Relaxed surfaces of AlGaS3 (Cmc21)

Miller indices refer to the conventional cell with roughly a = 3.5 Å, b = 18.3 Å, c = 5.8 Å. A slab's termination, or an adsorbate's site, needn't be the most stable one. Unless it was free, the lattice is the bulk crystal's, which may come from another functional.

A (010) slab (4 Al, 4 Ga and 12 S atoms), relaxed in r2SCAN+rVV10:
20
Lattice="3.5721 0 0 0 5.8215 0 0 0 29.6472" pbc="T T F"
S 0 3.622 6.784
S 1.786 0.426 7.582
Ga 1.786 2.625 7.739
Al 0 5.185 8.695
S 1.786 3.807 9.74
S 0 0.892 10.612
Al 1.786 2.275 11.648
Ga 0 5.538 12.621
S 0 3.338 12.76
S 1.786 0.725 13.564
S 1.786 3.635 16.083
S 0 0.427 16.887
Ga 0 2.628 17.026
Al 1.786 5.185 17.999
S 0 3.803 19.036
S 1.786 0.897 19.908
Al 0 2.274 20.952
Ga 1.786 5.536 21.908
S 1.786 3.337 22.065
S 0 0.711 22.863

A (010) slab (6 Al, 6 Ga and 18 S atoms), relaxed in r2SCAN+rVV10 with the first 10 atoms held:
30
Lattice="3.5721 0 0 0 5.8215 0 0 0 38.6805" pbc="T T F"
S 1.786 3.638 16.003
S 0 0.42 16.8
Ga 0 2.622 16.93
Al 1.786 5.179 17.892
S 0 3.813 18.921
S 1.786 0.902 19.759
Al 0 2.268 20.788
Ga 1.786 5.532 21.75
S 1.786 3.331 21.881
S 0 0.727 22.677
S 0 3.624 6.703
S 1.786 0.428 7.504
Ga 1.786 2.628 7.659
Al 0 5.186 8.615
S 1.786 3.809 9.659
S 0 0.894 10.532
Al 1.786 2.276 11.567
Ga 0 5.541 12.542
S 0 3.34 12.676
S 1.786 0.728 13.483
S 0 3.639 25.198
S 1.786 0.429 26.005
Ga 1.786 2.63 26.139
Al 0 5.187 27.114
S 1.786 3.805 28.149
S 0 0.898 29.022
Al 1.786 2.275 30.066
Ga 0 5.538 31.022
S 0 3.339 31.176
S 1.786 0.713 31.977
